Relaxed structures: Fm-3m KCl(110) on F-43m CdSe(110)

1 cell of KCl(110) on 1 of CdSe(110), with [1-10] along [1-10]; the film is strained by −2.1% and −2.1% in the plane and +1.7% along its normal. The learned potential PET-MAD placed the film on the substrate, for up to three pairs of terminations. DFT then relaxed up to 6 Å on each side of the interface, with the rest of the substrate held and the rest of the film rigid, and the same atoms of each slab alone.

The interface (11 Cd, 9 Cl, 9 K and 11 Se atoms), relaxed in r2SCAN+rVV10:
40
Lattice="4.3211 0 0 0 6.1109 0 0 0 56" pbc="T T F"
Se 2.166 1.693 6.998
Cd 0.005 0.479 7.73
Cd 2.165 3.071 9.223
Se 0.004 4.598 9.393
Cd 0.005 0.041 11.549
Se 2.165 1.574 11.46
Cd 2.161 3.055 13.655
Se 0 4.583 13.655
Cd 0 0 15.815
Se 2.161 1.528 15.815
Cd 2.161 3.055 17.976
Se 0 4.583 17.976
Cd 0 0 20.136
Se 2.161 1.528 20.136
Cd 2.161 3.055 22.297
Se 0 4.583 22.297
Cd 0.005 0.007 24.445
Se 2.163 1.531 24.456
Cd 2.169 3.033 26.636
Se 0.008 4.569 26.594
Cd 0.009 0.175 28.534
Se 2.169 1.645 28.839
Cl 0.014 5.447 31.073
K 0.01 2.46 31.195
K 2.176 5.507 33.304
Cl 2.172 2.452 33.389
K 0.012 2.453 35.61
Cl 0.014 5.508 35.559
Cl 2.176 2.45 37.821
K 2.176 5.505 37.821
K 0.015 2.45 40.064
Cl 0.015 5.505 40.064
Cl 2.176 2.45 42.307
K 2.176 5.505 42.307
K 0.015 2.45 44.551
Cl 0.015 5.505 44.551
Cl 2.174 2.454 46.813
K 2.181 5.508 46.822
K 0.011 2.448 48.948
Cl 0.024 5.504 49.002

The strained slab of Fm-3m KCl(110) alone (9 Cl and 9 K atoms), relaxed in r2SCAN+rVV10:
18
Lattice="4.3211 0 0 0 6.1109 0 0 0 32" pbc="T T F"
K 0.007 2.452 7.134
Cl 0.023 5.51 7.064
K 2.182 5.504 9.237
Cl 2.167 2.451 9.275
K 0.017 2.444 11.531
Cl 0.019 5.502 11.513
Cl 2.176 2.45 13.755
K 2.176 5.505 13.755
K 0.015 2.45 15.998
Cl 0.015 5.505 15.998
Cl 2.176 2.45 18.242
K 2.176 5.505 18.242
K 0.015 2.45 20.485
Cl 0.015 5.505 20.485
Cl 2.174 2.454 22.747
K 2.181 5.508 22.756
K 0.011 2.448 24.882
Cl 0.024 5.504 24.936
